Relaxed structures: Fm-3m Al(100) on P63/m Nb3Te4(10-10)

16 cells of Al(100) on 3 of Nb3Te4(10-10), with [01-1] along [1-210]; the film is strained by −2.7% and −4.4% in the plane and +4.1% along its normal. The learned potential PET-MAD placed the film on the substrate, for up to three pairs of terminations. DFT then relaxed up to 6 Å on each side of the interface, with the rest of the substrate held and the rest of the film rigid, and the same atoms of each slab alone.

The interface (Al96Nb36Te48), relaxed in r2SCAN+rVV10:
180
Lattice="0 10.7519 0 -10.9446 0 0 0 0 43.2" pbc="T T F"
Te -8.206 1.991 6.883
Te -4.557 1.991 6.883
Te -0.909 1.991 6.883
Te -10.031 5.29 7.199
Te -6.383 5.29 7.199
Te -2.735 5.29 7.199
Te -10.032 9.3 7.386
Te -6.384 9.3 7.386
Te -2.735 9.3 7.386
Nb -8.208 7.309 8.118
Nb -4.559 7.309 8.118
Nb -0.911 7.309 8.118
Nb -10.032 1.357 8.85
Nb -6.384 1.357 8.85
Nb -2.736 1.357 8.85
Nb -8.209 3.821 8.963
Nb -4.561 3.821 8.963
Nb -0.913 3.821 8.963
Nb -10.034 8.433 10.079
Nb -6.386 8.433 10.079
Nb -2.738 8.433 10.079
Te -8.207 10.644 10.518
Te -4.559 10.644 10.518
Te -0.911 10.644 10.518
Te -8.211 6.372 10.676
Te -4.563 6.372 10.676
Te -0.914 6.372 10.676
Te -10.032 3.154 10.964
Te -6.383 3.154 10.964
Te -2.735 3.154 10.964
Nb -10.033 0.667 12.663
Nb -6.384 0.667 12.663
Nb -2.736 0.667 12.663
Te -10.033 8.653 13.005
Te -6.384 8.653 13.005
Te -2.736 8.653 13.005
Te -8.208 2.099 14.207
Te -4.56 2.099 14.207
Te -0.912 2.099 14.207
Nb -8.208 10.085 14.548
Nb -4.56 10.085 14.548
Nb -0.912 10.085 14.548
Te -8.208 7.535 16.143
Te -4.56 7.535 16.143
Te -0.912 7.535 16.143
Te -10.033 0 16.709
Te -6.384 0 16.709
Te -2.736 0 16.709
Te -10.033 4.258 16.744
Te -6.384 4.258 16.744
Te -2.736 4.258 16.744
Nb -8.208 2.205 17.213
Nb -4.56 2.205 17.213
Nb -0.912 2.205 17.213
Nb -10.033 6.914 18.155
Nb -6.384 6.914 18.155
Nb -2.736 6.914 18.155
Nb -8.208 9.214 18.368
Nb -4.56 9.214 18.368
Nb -0.912 9.214 18.368
Nb -10.033 3.169 19.331
Nb -6.375 3.162 19.305
Nb -2.745 3.162 19.306
Te -8.212 1.133 19.803
Te -4.56 1.118 19.789
Te -0.909 1.133 19.803
Te -8.209 5.355 19.816
Te -4.56 5.359 19.786
Te -0.912 5.355 19.816
Te -10.033 8.609 20.369
Te -6.382 8.617 20.367
Te -2.738 8.617 20.367
Nb -10.032 6.031 21.941
Nb -6.364 6.058 21.911
Nb -2.757 6.057 21.911
Te -6.358 3.231 22.365
Te -2.763 3.231 22.366
Te -10.032 3.274 22.543
Te -8.22 7.539 23.372
Te -0.901 7.539 23.371
Te -4.56 7.576 23.39
Nb -8.063 4.796 23.843
Nb -4.561 4.79 23.802
Nb -1.057 4.796 23.843
Al -5.993 3.271 25.661
Al -3.13 3.271 25.66
Al -6.01 5.986 25.849
Al -3.113 5.985 25.849
Al -8.673 0.613 25.946
Al -5.937 0.593 25.938
Al -3.188 0.593 25.938
Al -0.452 0.612 25.946
Al -8.679 3.29 26.046
Al -0.445 3.29 26.046
Al -8.677 8.72 25.991
Al -5.941 8.697 26.034
Al -3.183 8.697 26.034
Al -0.448 8.72 25.991
Al -8.701 6.006 26.162
Al -0.423 6.005 26.163
Al -4.562 4.629 27.901
Al -10.035 1.944 28.022
Al -7.287 1.96 27.998
Al -4.562 1.974 27.956
Al -1.838 1.96 27.998
Al -7.293 7.347 28.031
Al -4.562 7.31 27.982
Al -1.832 7.347 28.031
Al -10.034 10.035 28.048
Al -7.295 10.034 28.043
Al -4.562 10.031 28.037
Al -1.829 10.034 28.043
Al -10.034 4.639 28.131
Al -7.252 4.639 28.052
Al -1.872 4.638 28.052
Al -10.034 7.378 28.064
Al -8.66 0.629 30.109
Al -5.924 0.622 30.097
Al -3.201 0.622 30.097
Al -0.464 0.629 30.109
Al -8.66 3.302 30.123
Al -5.919 3.311 30.088
Al -3.205 3.311 30.088
Al -0.464 3.302 30.123
Al -8.66 6.009 30.133
Al -5.92 5.999 30.099
Al -3.204 5.999 30.099
Al -0.465 6.009 30.133
Al -8.659 8.688 30.116
Al -5.923 8.687 30.097
Al -3.201 8.687 30.097
Al -0.465 8.688 30.116
Al -10.034 1.966 32.17
Al -7.298 1.966 32.17
Al -4.562 1.966 32.17
Al -1.826 1.966 32.17
Al -10.034 4.654 32.17
Al -7.298 4.654 32.17
Al -4.562 4.654 32.17
Al -1.826 4.654 32.17
Al -10.034 7.342 32.17
Al -7.298 7.342 32.17
Al -4.562 7.342 32.17
Al -1.826 7.342 32.17
Al -10.034 10.03 32.17
Al -7.298 10.03 32.17
Al -4.562 10.03 32.17
Al -1.826 10.03 32.17
Al -8.668 0.62 34.25
Al -5.932 0.62 34.25
Al -3.196 0.62 34.25
Al -0.459 0.62 34.25
Al -8.668 3.308 34.25
Al -5.932 3.308 34.25
Al -3.196 3.308 34.25
Al -0.459 3.308 34.25
Al -8.668 5.996 34.25
Al -5.932 5.996 34.25
Al -3.196 5.996 34.25
Al -0.459 5.996 34.25
Al -8.668 8.684 34.25
Al -5.932 8.684 34.25
Al -3.196 8.684 34.25
Al -0.459 8.684 34.25
Al -10.035 1.963 36.333
Al -7.299 1.963 36.333
Al -4.563 1.963 36.333
Al -1.827 1.963 36.333
Al -10.035 4.651 36.333
Al -7.299 4.651 36.333
Al -4.563 4.651 36.333
Al -1.827 4.651 36.333
Al -10.035 7.339 36.333
Al -7.299 7.339 36.333
Al -4.563 7.339 36.333
Al -1.827 7.339 36.333
Al -10.035 10.027 36.333
Al -7.299 10.027 36.333
Al -4.563 10.027 36.333
Al -1.827 10.027 36.333

The strained slab of Fm-3m Al(100) alone (Al96), relaxed in r2SCAN+rVV10:
96
Lattice="0 10.7519 0 -10.9446 0 0 0 0 24" pbc="T T F"
Al -8.665 0.606 6.82
Al -5.929 0.605 6.82
Al -3.193 0.605 6.82
Al -0.457 0.604 6.82
Al -8.664 3.293 6.82
Al -5.928 3.292 6.82
Al -3.192 3.293 6.82
Al -0.455 3.292 6.82
Al -8.666 5.981 6.82
Al -5.93 5.98 6.82
Al -3.194 5.981 6.82
Al -0.457 5.98 6.82
Al -8.664 8.669 6.82
Al -5.928 8.668 6.82
Al -3.192 8.669 6.82
Al -0.456 8.668 6.82
Al -10.033 1.949 8.88
Al -7.297 1.949 8.88
Al -4.561 1.949 8.88
Al -1.825 1.949 8.88
Al -10.033 4.637 8.88
Al -7.297 4.637 8.88
Al -4.561 4.637 8.88
Al -1.825 4.637 8.88
Al -10.033 7.325 8.88
Al -7.297 7.325 8.88
Al -4.561 7.325 8.88
Al -1.825 7.325 8.88
Al -10.033 10.013 8.88
Al -7.297 10.013 8.88
Al -4.561 10.013 8.88
Al -1.825 10.013 8.88
Al -8.665 0.605 10.949
Al -5.928 0.605 10.949
Al -3.192 0.605 10.949
Al -0.456 0.605 10.949
Al -8.665 3.293 10.949
Al -5.929 3.293 10.949
Al -3.192 3.293 10.949
Al -0.456 3.293 10.949
Al -8.665 5.981 10.949
Al -5.928 5.981 10.949
Al -3.192 5.981 10.949
Al -0.456 5.981 10.949
Al -8.665 8.669 10.949
Al -5.929 8.669 10.949
Al -3.192 8.669 10.949
Al -0.456 8.669 10.949
Al -10.032 1.95 13.03
Al -7.296 1.95 13.03
Al -4.56 1.95 13.03
Al -1.824 1.95 13.03
Al -10.032 4.638 13.03
Al -7.296 4.638 13.03
Al -4.56 4.638 13.03
Al -1.824 4.638 13.03
Al -10.032 7.326 13.03
Al -7.296 7.326 13.03
Al -4.56 7.326 13.03
Al -1.824 7.326 13.03
Al -10.032 10.014 13.03
Al -7.296 10.014 13.03
Al -4.56 10.014 13.03
Al -1.824 10.014 13.03
Al -8.666 0.603 15.11
Al -5.929 0.603 15.11
Al -3.193 0.603 15.11
Al -0.457 0.603 15.11
Al -8.666 3.291 15.11
Al -5.929 3.291 15.11
Al -3.193 3.291 15.11
Al -0.457 3.291 15.11
Al -8.666 5.979 15.11
Al -5.929 5.979 15.11
Al -3.193 5.979 15.11
Al -0.457 5.979 15.11
Al -8.666 8.667 15.11
Al -5.929 8.667 15.11
Al -3.193 8.667 15.11
Al -0.457 8.667 15.11
Al -10.033 1.947 17.194
Al -7.297 1.947 17.194
Al -4.561 1.947 17.194
Al -1.824 1.947 17.194
Al -10.033 4.635 17.194
Al -7.297 4.635 17.194
Al -4.561 4.635 17.194
Al -1.824 4.635 17.194
Al -10.033 7.323 17.194
Al -7.297 7.323 17.194
Al -4.561 7.323 17.194
Al -1.824 7.323 17.194
Al -10.033 10.011 17.194
Al -7.297 10.011 17.194
Al -4.561 10.011 17.194
Al -1.824 10.011 17.194

The interface (Al96Nb36Te48), relaxed in r2SCAN+rVV10:
180
Lattice="0 10.7519 0 -10.9446 0 0 0 0 43.2" pbc="T T F"
Te -10.031 3.239 6.845
Te -6.383 3.239 6.845
Te -2.735 3.239 6.845
Nb -10.032 5.915 6.841
Nb -6.384 5.915 6.841
Nb -2.736 5.915 6.841
Te -8.21 7.57 8.106
Te -4.562 7.57 8.106
Te -0.914 7.57 8.106
Nb -8.206 4.706 8.479
Nb -4.558 4.706 8.479
Nb -0.909 4.706 8.479
Te -8.21 2.136 10.109
Te -4.562 2.136 10.109
Te -0.913 2.136 10.109
Te -10.031 5.372 10.671
Te -6.383 5.372 10.671
Te -2.735 5.372 10.671
Te -10.032 9.61 10.686
Te -6.384 9.61 10.686
Te -2.736 9.61 10.686
Nb -8.21 7.571 11.169
Nb -4.562 7.571 11.169
Nb -0.913 7.571 11.169
Nb -10.033 1.538 12.117
Nb -6.384 1.538 12.117
Nb -2.736 1.538 12.117
Nb -8.208 3.838 12.329
Nb -4.56 3.838 12.329
Nb -0.912 3.838 12.329
Nb -10.033 8.547 13.272
Nb -6.384 8.547 13.272
Nb -2.736 8.547 13.272
Te -8.208 6.494 13.74
Te -4.56 6.494 13.74
Te -0.912 6.494 13.74
Te -8.208 0 13.775
Te -4.56 0 13.775
Te -0.912 0 13.775
Te -10.033 3.217 14.341
Te -6.384 3.217 14.341
Te -2.736 3.217 14.341
Nb -10.033 0.667 15.936
Nb -6.384 0.667 15.936
Nb -2.736 0.667 15.936
Te -10.033 8.653 16.277
Te -6.384 8.653 16.277
Te -2.736 8.653 16.277
Te -8.208 2.099 17.48
Te -4.56 2.099 17.48
Te -0.912 2.099 17.48
Nb -8.208 10.085 17.821
Nb -4.56 10.085 17.821
Nb -0.912 10.085 17.821
Te -8.209 7.516 19.398
Te -4.561 7.509 19.385
Te -0.912 7.515 19.398
Te -10.032 0.061 19.942
Te -6.393 0.057 19.945
Te -2.728 0.057 19.946
Te -10.033 4.308 19.955
Te -6.381 4.299 19.972
Te -2.74 4.299 19.974
Nb -8.215 2.264 20.453
Nb -4.561 2.256 20.459
Nb -0.906 2.264 20.454
Nb -10.033 6.881 21.413
Nb -6.377 6.871 21.398
Nb -2.744 6.871 21.398
Nb -8.228 9.286 21.531
Nb -4.561 9.279 21.514
Nb -0.892 9.285 21.531
Nb -10.033 3.266 22.525
Nb -6.374 3.261 22.546
Nb -2.747 3.26 22.549
Te -8.209 1.237 23.093
Te -4.561 1.221 23.08
Te -0.911 1.236 23.092
Te -8.211 5.406 23.175
Te -4.561 5.413 23.212
Te -0.909 5.407 23.178
Te -10.032 8.668 23.51
Te -6.385 8.686 23.458
Te -2.736 8.687 23.456
Al -5.953 3.205 25.91
Al -3.129 3.206 25.907
Al -8.679 3.199 25.963
Al -0.396 3.198 25.962
Al -8.617 5.921 25.967
Al -0.454 5.92 25.969
Al -8.627 0.494 26.082
Al -5.891 0.511 26.122
Al -3.179 0.511 26.125
Al -0.445 0.495 26.083
Al -5.885 5.903 26.067
Al -3.182 5.903 26.077
Al -8.628 8.585 26.158
Al -5.893 8.578 26.164
Al -3.179 8.578 26.164
Al -0.447 8.585 26.16
Al -7.277 4.55 28.048
Al -4.537 4.534 28.039
Al -1.796 4.548 28.049
Al -10.009 4.561 28.048
Al -10.009 1.878 28.088
Al -7.275 1.882 28.08
Al -4.537 1.886 28.072
Al -1.798 1.882 28.079
Al -10.008 7.221 28.109
Al -7.277 7.222 28.132
Al -1.796 7.222 28.135
Al -10.008 9.936 28.14
Al -4.537 7.223 28.151
Al -7.273 9.935 28.153
Al -4.537 9.931 28.168
Al -1.8 9.935 28.155
Al -8.639 0.529 30.201
Al -5.904 0.534 30.2
Al -3.169 0.535 30.2
Al -0.433 0.529 30.202
Al -8.644 3.22 30.166
Al -5.909 3.22 30.177
Al -3.164 3.22 30.177
Al -0.428 3.22 30.166
Al -8.642 5.896 30.186
Al -5.906 5.888 30.19
Al -3.167 5.888 30.191
Al -0.431 5.895 30.186
Al -8.644 8.582 30.192
Al -5.908 8.582 30.201
Al -3.165 8.582 30.201
Al -0.428 8.582 30.193
Al -10.009 1.869 32.263
Al -7.272 1.869 32.263
Al -4.536 1.869 32.263
Al -1.8 1.869 32.263
Al -10.009 4.557 32.263
Al -7.272 4.557 32.263
Al -4.536 4.557 32.263
Al -1.8 4.557 32.263
Al -10.009 7.245 32.263
Al -7.272 7.245 32.263
Al -4.536 7.245 32.263
Al -1.8 7.245 32.263
Al -10.009 9.932 32.263
Al -7.272 9.932 32.263
Al -4.536 9.932 32.263
Al -1.8 9.932 32.263
Al -8.642 0.522 34.342
Al -5.906 0.522 34.342
Al -3.17 0.522 34.342
Al -0.434 0.522 34.342
Al -8.642 3.21 34.342
Al -5.906 3.21 34.342
Al -3.17 3.21 34.342
Al -0.434 3.21 34.342
Al -8.642 5.898 34.342
Al -5.906 5.898 34.342
Al -3.17 5.898 34.342
Al -0.434 5.898 34.342
Al -8.642 8.586 34.342
Al -5.906 8.586 34.342
Al -3.17 8.586 34.342
Al -0.434 8.586 34.342
Al -10.009 1.866 36.426
Al -7.273 1.866 36.426
Al -4.537 1.866 36.426
Al -1.801 1.866 36.426
Al -10.009 4.554 36.426
Al -7.273 4.554 36.426
Al -4.537 4.554 36.426
Al -1.801 4.554 36.426
Al -10.009 7.242 36.426
Al -7.273 7.242 36.426
Al -4.537 7.242 36.426
Al -1.801 7.242 36.426
Al -10.009 9.93 36.426
Al -7.273 9.93 36.426
Al -4.537 9.93 36.426
Al -1.801 9.93 36.426
